Relaxed structures from a DFT study of these cases:
- a single Rh adatom on bare NiSi(010), in the setting Pnma, whose b is the shortest axis
- a 2-atom Rh cluster on bare NiSi(010), in the setting Pnma, whose b is the shortest axis
- a 3-atom Rh cluster on bare NiSi(010), in the setting Pnma, whose b is the shortest axis

They can include metastable forms and reference structures, such as a clean host or a free molecule. Learned potentials proposed many of the starting structures, and made any amorphous part.

A slab (Ni40RhSi40), relaxed in r2SCAN+rVV10 with the first 32 atoms held:
81
Lattice="10.1792 0 0 0 11.0949 0 0 0 25.1" pbc="T T F"
Si 4.181 0.468 2
Si 9.271 0.468 2
Si 1.636 2.305 2
Si 6.726 2.305 2
Ni 5.048 3.819 2
Ni 10.138 3.819 2
Ni 2.504 4.502 2
Ni 7.593 4.502 2
Si 4.181 6.016 2
Si 9.271 6.016 2
Si 1.636 7.853 2
Si 6.726 7.853 2
Ni 5.048 9.367 2
Ni 10.138 9.367 2
Ni 2.504 10.049 2
Ni 7.593 10.049 2
Ni 2.586 1.046 3.674
Ni 7.676 1.046 3.674
Ni 0.041 1.728 3.674
Ni 5.131 1.728 3.674
Si 3.453 3.242 3.674
Si 8.543 3.242 3.674
Si 0.908 5.079 3.674
Si 5.998 5.079 3.674
Ni 2.586 6.593 3.674
Ni 7.676 6.593 3.674
Ni 0.041 7.276 3.674
Ni 5.131 7.276 3.674
Si 3.453 8.79 3.674
Si 8.543 8.79 3.674
Si 0.908 10.627 3.674
Si 5.998 10.627 3.674
Si 4.178 5.866 5.226
Si 9.272 5.884 5.215
Si 1.639 7.985 5.212
Si 6.723 7.974 5.232
Ni 10.111 9.432 5.333
Si 9.24 0.507 5.35
Si 4.152 0.58 5.442
Si 1.635 2.219 5.412
Si 6.72 2.232 5.436
Ni 5.024 3.738 5.396
Ni 10.131 3.748 5.35
Ni 2.469 4.412 5.369
Ni 7.573 4.42 5.374
Ni 5.023 9.459 5.368
Ni 2.491 10.121 5.367
Ni 7.562 10.114 5.367
Ni 2.575 6.598 6.685
Ni 7.691 6.604 6.723
Ni 0.054 7.264 6.675
Ni 5.125 7.257 6.697
Si 3.416 8.71 6.933
Si 8.536 8.722 6.92
Ni 0.037 1.619 7.028
Si 0.854 5.143 6.963
Si 6.003 5.136 6.953
Si 0.906 10.552 7.144
Ni 7.643 1.056 7.176
Si 3.377 3.295 7.22
Si 8.754 3.461 7.172
Si 6.021 10.595 7.156
Ni 2.526 1.112 7.255
Ni 5.076 1.709 7.271
Ni 5.011 9.033 8.501
Si 4.103 0.071 8.625
Ni 4.981 4.085 8.57
Ni 2.431 4.915 8.574
Ni 7.597 4.893 8.584
Si 4.292 6.297 8.601
Si 1.713 7.49 8.619
Si 6.733 7.499 8.632
Ni 10.086 8.972 8.554
Ni 2.413 9.725 8.591
Ni 7.523 9.708 8.587
Si 9.24 0.068 8.698
Si 6.685 2.666 8.726
Si 1.299 2.8 8.698
Si 9.232 6.67 8.692
Ni 10.063 4.571 8.87
Rh 8.921 2.312 9.18

A slab (Ni40RhSi40), relaxed in RPBE with the first 32 atoms held:
81
Lattice="10.1792 0 0 0 11.0949 0 0 0 25.1" pbc="T T F"
Si 4.181 0.468 2
Si 9.271 0.468 2
Si 1.636 2.305 2
Si 6.726 2.305 2
Ni 5.048 3.819 2
Ni 10.138 3.819 2
Ni 2.504 4.502 2
Ni 7.593 4.502 2
Si 4.181 6.016 2
Si 9.271 6.016 2
Si 1.636 7.853 2
Si 6.726 7.853 2
Ni 5.048 9.367 2
Ni 10.138 9.367 2
Ni 2.504 10.049 2
Ni 7.593 10.049 2
Ni 2.586 1.046 3.674
Ni 7.676 1.046 3.674
Ni 0.041 1.728 3.674
Ni 5.131 1.728 3.674
Si 3.453 3.242 3.674
Si 8.543 3.242 3.674
Si 0.908 5.079 3.674
Si 5.998 5.079 3.674
Ni 2.586 6.593 3.674
Ni 7.676 6.593 3.674
Ni 0.041 7.276 3.674
Ni 5.131 7.276 3.674
Si 3.453 8.79 3.674
Si 8.543 8.79 3.674
Si 0.908 10.627 3.674
Si 5.998 10.627 3.674
Si 4.193 5.91 5.316
Si 9.279 5.931 5.314
Si 1.648 7.943 5.306
Si 6.732 7.928 5.326
Si 9.242 0.544 5.427
Ni 10.118 3.744 5.431
Ni 2.476 4.416 5.425
Ni 7.572 4.418 5.443
Ni 10.113 9.434 5.401
Ni 5.022 9.453 5.42
Ni 2.485 10.128 5.426
Ni 7.557 10.114 5.432
Si 4.165 0.612 5.529
Si 1.64 2.184 5.494
Si 6.733 2.192 5.525
Ni 5.024 3.73 5.454
Ni 2.605 6.606 6.863
Ni 7.703 6.602 6.907
Ni 0.078 7.261 6.866
Ni 5.143 7.258 6.877
Si 0.889 5.096 7.095
Si 6.003 5.087 7.096
Si 3.43 8.772 7.076
Si 8.55 8.766 7.064
Ni 0.037 1.611 7.171
Ni 7.645 1.045 7.328
Si 3.387 3.352 7.339
Si 8.73 3.492 7.328
Si 0.919 10.503 7.278
Si 6.006 10.523 7.292
Ni 2.54 1.122 7.407
Ni 5.086 1.702 7.42
Ni 4.965 4.109 8.811
Ni 2.445 4.945 8.832
Ni 7.566 4.917 8.848
Ni 4.989 8.99 8.786
Ni 10.094 8.954 8.813
Ni 2.413 9.726 8.828
Ni 7.517 9.684 8.817
Si 4.132 0.089 8.853
Si 9.27 0.053 8.899
Si 6.665 2.638 8.947
Si 1.333 2.776 8.881
Si 4.324 6.355 8.865
Si 9.247 6.691 8.941
Si 1.761 7.465 8.873
Si 6.75 7.453 8.894
Ni 10.086 4.584 9.065
Rh 8.929 2.306 9.378

A slab (Ni40Rh2Si40), relaxed in r2SCAN+rVV10 with the first 32 atoms held:
82
Lattice="10.1792 0 0 0 11.0949 0 0 0 25.1" pbc="T T F"
Si 4.181 0.468 2
Si 9.271 0.468 2
Si 1.636 2.305 2
Si 6.726 2.305 2
Ni 5.048 3.819 2
Ni 10.138 3.819 2
Ni 2.504 4.502 2
Ni 7.593 4.502 2
Si 4.181 6.016 2
Si 9.271 6.016 2
Si 1.636 7.853 2
Si 6.726 7.853 2
Ni 5.048 9.367 2
Ni 10.138 9.367 2
Ni 2.504 10.049 2
Ni 7.593 10.049 2
Ni 2.586 1.046 3.674
Ni 7.676 1.046 3.674
Ni 0.041 1.728 3.674
Ni 5.131 1.728 3.674
Si 3.453 3.242 3.674
Si 8.543 3.242 3.674
Si 0.908 5.079 3.674
Si 5.998 5.079 3.674
Ni 2.586 6.593 3.674
Ni 7.676 6.593 3.674
Ni 0.041 7.276 3.674
Ni 5.131 7.276 3.674
Si 3.453 8.79 3.674
Si 8.543 8.79 3.674
Si 0.908 10.627 3.674
Si 5.998 10.627 3.674
Si 4.173 0.367 5.256
Si 9.277 0.421 5.282
Si 1.58 2.385 5.282
Si 6.732 2.384 5.264
Ni 7.601 4.548 5.328
Ni 10.124 9.326 5.31
Ni 5.051 3.892 5.389
Ni 10.113 3.873 5.366
Ni 2.481 4.539 5.364
Si 4.174 6.082 5.443
Si 9.262 6.072 5.375
Si 1.639 7.787 5.402
Si 6.709 7.847 5.358
Ni 5.017 9.32 5.384
Ni 2.484 9.982 5.356
Ni 7.582 10.016 5.356
Ni 2.561 1.044 6.762
Ni 7.699 1.081 6.81
Ni 5.116 1.718 6.776
Si 3.447 3.206 6.944
Si 0.867 10.621 6.906
Si 6.002 10.687 6.942
Ni 0.06 1.646 6.962
Si 8.545 3.217 6.95
Ni 7.715 6.768 6.997
Ni 0.086 7.264 7.005
Si 6.296 4.903 7.142
Si 0.788 5.114 7.184
Ni 2.589 6.6 7.156
Ni 5.119 7.322 7.184
Si 3.346 8.771 7.183
Si 8.716 9.049 7.188
Ni 5.1 3.566 8.506
Ni 2.448 4.373 8.5
Ni 2.367 10.287 8.533
Si 1.808 2.201 8.607
Ni 10.085 3.551 8.623
Ni 4.896 9.679 8.556
Si 4.038 0.762 8.669
Si 4.179 5.735 8.657
Ni 7.461 10.482 8.669
Si 6.356 1.558 8.808
Si 6.623 8.29 8.828
Si 0.96 8.514 8.774
Ni 9.883 10.437 8.771
Si 8.845 1.455 8.928
Ni 7.597 3.515 8.952
Si 8.902 5.464 9.084
Rh 6.456 5.978 9.153
Rh 8.893 7.784 9.185

A slab (Ni40Rh2Si40), relaxed in RPBE with the first 32 atoms held:
82
Lattice="10.1792 0 0 0 11.0949 0 0 0 25.1" pbc="T T F"
Si 4.181 0.468 2
Si 9.271 0.468 2
Si 1.636 2.305 2
Si 6.726 2.305 2
Ni 5.048 3.819 2
Ni 10.138 3.819 2
Ni 2.504 4.502 2
Ni 7.593 4.502 2
Si 4.181 6.016 2
Si 9.271 6.016 2
Si 1.636 7.853 2
Si 6.726 7.853 2
Ni 5.048 9.367 2
Ni 10.138 9.367 2
Ni 2.504 10.049 2
Ni 7.593 10.049 2
Ni 2.586 1.046 3.674
Ni 7.676 1.046 3.674
Ni 0.041 1.728 3.674
Ni 5.131 1.728 3.674
Si 3.453 3.242 3.674
Si 8.543 3.242 3.674
Si 0.908 5.079 3.674
Si 5.998 5.079 3.674
Ni 2.586 6.593 3.674
Ni 7.676 6.593 3.674
Ni 0.041 7.276 3.674
Ni 5.131 7.276 3.674
Si 3.453 8.79 3.674
Si 8.543 8.79 3.674
Si 0.908 10.627 3.674
Si 5.998 10.627 3.674
Si 4.192 0.411 5.34
Si 9.279 0.456 5.364
Si 6.731 2.335 5.357
Si 1.587 2.351 5.363
Ni 10.11 3.88 5.427
Ni 7.582 4.548 5.417
Ni 2.477 4.554 5.432
Si 9.252 6.115 5.448
Si 6.712 7.788 5.446
Ni 5.02 9.314 5.438
Ni 10.115 9.316 5.377
Ni 2.492 9.985 5.405
Ni 7.579 10.001 5.425
Ni 5.045 3.91 5.47
Si 4.179 6.138 5.549
Si 1.65 7.754 5.484
Ni 2.586 1.044 6.91
Ni 7.72 1.073 6.989
Ni 5.139 1.707 6.956
Si 0.897 10.566 7.026
Ni 0.078 1.629 7.112
Si 3.442 3.245 7.088
Si 8.566 3.246 7.092
Ni 0.078 7.266 7.145
Si 6.02 10.63 7.072
Ni 7.717 6.74 7.157
Si 6.295 4.795 7.342
Si 0.799 5.077 7.302
Si 3.369 8.886 7.332
Si 8.691 9.086 7.318
Ni 2.576 6.66 7.353
Ni 5.114 7.362 7.352
Ni 2.423 4.36 8.74
Si 1.792 2.15 8.842
Ni 5.027 3.478 8.803
Ni 10.1 3.554 8.85
Ni 4.89 9.827 8.828
Ni 2.358 10.357 8.791
Si 4.152 5.755 8.872
Ni 7.457 10.48 8.928
Si 3.986 0.944 8.964
Si 1.033 8.459 8.951
Ni 9.919 10.44 8.954
Si 6.376 1.506 9.064
Si 6.562 8.313 9.108
Si 8.899 1.457 9.162
Ni 7.594 3.504 9.154
Si 8.912 5.501 9.232
Rh 6.428 5.984 9.354
Rh 8.884 7.842 9.362

A slab (Ni40Rh3Si40), relaxed in r2SCAN+rVV10 with the first 32 atoms held:
83
Lattice="10.1792 0 0 0 11.0949 0 0 0 25.1" pbc="T T F"
Si 4.181 0.468 2
Si 9.271 0.468 2
Si 1.636 2.305 2
Si 6.726 2.305 2
Ni 5.048 3.819 2
Ni 10.138 3.819 2
Ni 2.504 4.502 2
Ni 7.593 4.502 2
Si 4.181 6.016 2
Si 9.271 6.016 2
Si 1.636 7.853 2
Si 6.726 7.853 2
Ni 5.048 9.367 2
Ni 10.138 9.367 2
Ni 2.504 10.049 2
Ni 7.593 10.049 2
Ni 2.586 1.046 3.674
Ni 7.676 1.046 3.674
Ni 0.041 1.728 3.674
Ni 5.131 1.728 3.674
Si 3.453 3.242 3.674
Si 8.543 3.242 3.674
Si 0.908 5.079 3.674
Si 5.998 5.079 3.674
Ni 2.586 6.593 3.674
Ni 7.676 6.593 3.674
Ni 0.041 7.276 3.674
Ni 5.131 7.276 3.674
Si 3.453 8.79 3.674
Si 8.543 8.79 3.674
Si 0.908 10.627 3.674
Si 5.998 10.627 3.674
Si 4.116 0.396 5.289
Si 9.284 0.393 5.28
Si 1.645 2.333 5.296
Si 6.723 2.403 5.265
Ni 2.484 4.543 5.311
Ni 5.025 9.335 5.345
Ni 10.124 3.847 5.356
Ni 5.029 3.887 5.351
Ni 7.562 4.549 5.4
Si 9.255 6.023 5.368
Si 4.189 6.072 5.385
Si 1.616 7.768 5.387
Si 6.738 7.801 5.429
Ni 10.152 9.321 5.356
Ni 2.469 9.985 5.383
Ni 7.595 9.989 5.376
Ni 7.657 1.047 6.796
Ni 0.071 1.688 6.831
Ni 5.106 1.739 6.761
Si 3.415 3.27 6.915
Ni 2.609 1.141 7.011
Si 8.551 3.174 6.955
Ni 2.629 6.543 6.989
Ni 0.072 7.104 7.012
Si 0.924 10.633 7.003
Si 5.983 10.65 6.952
Ni 5.183 7.311 7.082
Si 3.403 8.785 7.105
Si 8.763 8.896 7.112
Si 1.065 4.778 7.178
Si 5.868 5.123 7.173
Ni 7.66 6.568 7.198
Ni 4.887 3.624 8.542
Ni 7.398 4.187 8.537
Ni 7.652 10.268 8.509
Si 4.372 0.607 8.625
Ni 5.004 9.536 8.591
Si 6.556 2.02 8.689
Ni 9.988 3.382 8.7
Ni 2.487 10.314 8.682
Si 8.887 1.198 8.819
Ni 2.248 3.438 8.788
Si 6.663 8.102 8.753
Si 9.072 5.585 8.859
Si 1.206 1.31 8.953
Ni 10.149 10.34 8.999
Si 3.49 5.365 9.067
Rh 1.135 5.986 9.175
Rh 3.384 7.697 9.184
Rh 8.973 7.911 9.174
Si 1.198 8.397 9.359

A slab (Ni40Rh3Si40), relaxed in RPBE with the first 32 atoms held:
83
Lattice="10.1792 0 0 0 11.0949 0 0 0 25.1" pbc="T T F"
Si 4.181 0.468 2
Si 9.271 0.468 2
Si 1.636 2.305 2
Si 6.726 2.305 2
Ni 5.048 3.819 2
Ni 10.138 3.819 2
Ni 2.504 4.502 2
Ni 7.593 4.502 2
Si 4.181 6.016 2
Si 9.271 6.016 2
Si 1.636 7.853 2
Si 6.726 7.853 2
Ni 5.048 9.367 2
Ni 10.138 9.367 2
Ni 2.504 10.049 2
Ni 7.593 10.049 2
Ni 2.586 1.046 3.674
Ni 7.676 1.046 3.674
Ni 0.041 1.728 3.674
Ni 5.131 1.728 3.674
Si 3.453 3.242 3.674
Si 8.543 3.242 3.674
Si 0.908 5.079 3.674
Si 5.998 5.079 3.674
Ni 2.586 6.593 3.674
Ni 7.676 6.593 3.674
Ni 0.041 7.276 3.674
Ni 5.131 7.276 3.674
Si 3.453 8.79 3.674
Si 8.543 8.79 3.674
Si 0.908 10.627 3.674
Si 5.998 10.627 3.674
Si 6.742 2.37 5.34
Si 4.118 0.422 5.365
Si 9.287 0.433 5.365
Si 1.643 2.305 5.371
Ni 5.036 3.892 5.405
Ni 10.119 3.863 5.426
Ni 2.472 4.553 5.381
Ni 5.019 9.32 5.42
Ni 10.134 9.308 5.442
Ni 7.563 4.559 5.454
Si 4.201 6.105 5.455
Si 9.259 6.082 5.459
Si 1.613 7.708 5.476
Si 6.744 7.75 5.524
Ni 2.467 9.962 5.458
Ni 7.591 9.966 5.468
Ni 5.13 1.743 6.886
Ni 7.683 1.058 6.955
Ni 0.091 1.692 7.002
Si 3.443 3.321 7.031
Ni 2.613 1.147 7.144
Si 8.562 3.229 7.083
Ni 2.649 6.521 7.141
Si 0.935 10.596 7.138
Si 5.97 10.631 7.093
Ni 0.07 7.113 7.186
Ni 5.188 7.267 7.235
Si 1.044 4.736 7.326
Si 5.88 5.011 7.349
Si 3.42 8.81 7.265
Si 8.804 9.047 7.347
Ni 7.65 6.54 7.362
Ni 4.873 3.504 8.812
Ni 7.398 4.046 8.814
Ni 4.989 9.62 8.845
Ni 7.567 10.372 8.808
Si 4.302 0.721 8.851
Ni 9.981 3.38 8.946
Ni 2.483 10.302 8.905
Si 6.53 1.842 8.96
Ni 2.278 3.364 8.965
Si 6.602 8.084 8.974
Si 8.906 1.252 9.065
Si 9.03 5.565 9.094
Si 1.239 1.276 9.193
Ni 10.128 10.337 9.19
Si 3.52 5.325 9.292
Rh 1.141 5.946 9.372
Rh 3.428 7.672 9.384
Rh 8.919 7.901 9.388
Si 1.198 8.362 9.545
